Relaxed crystal structures

La2ZnTiO6 (P21/c), relaxed in r2SCAN+rVV10:
{"group": "P2_1/c", "cell": {"a": 5.556, "b": 5.601, "c": 9.624, "beta": 125.2}, "sites": [["La", "4e", 0.2567, 0.0368, 0.7492], ["Zn", "2a", 0, 0, 0], ["Ti", "2d", 0.5, 0, 0.5], ["O", "4e", 0.1779, 0.0189, 0.2584], ["O", "4e", 0.263, 0.7038, 0.0417], ["O", "4e", 0.3412, 0.2196, 0.0439]]}
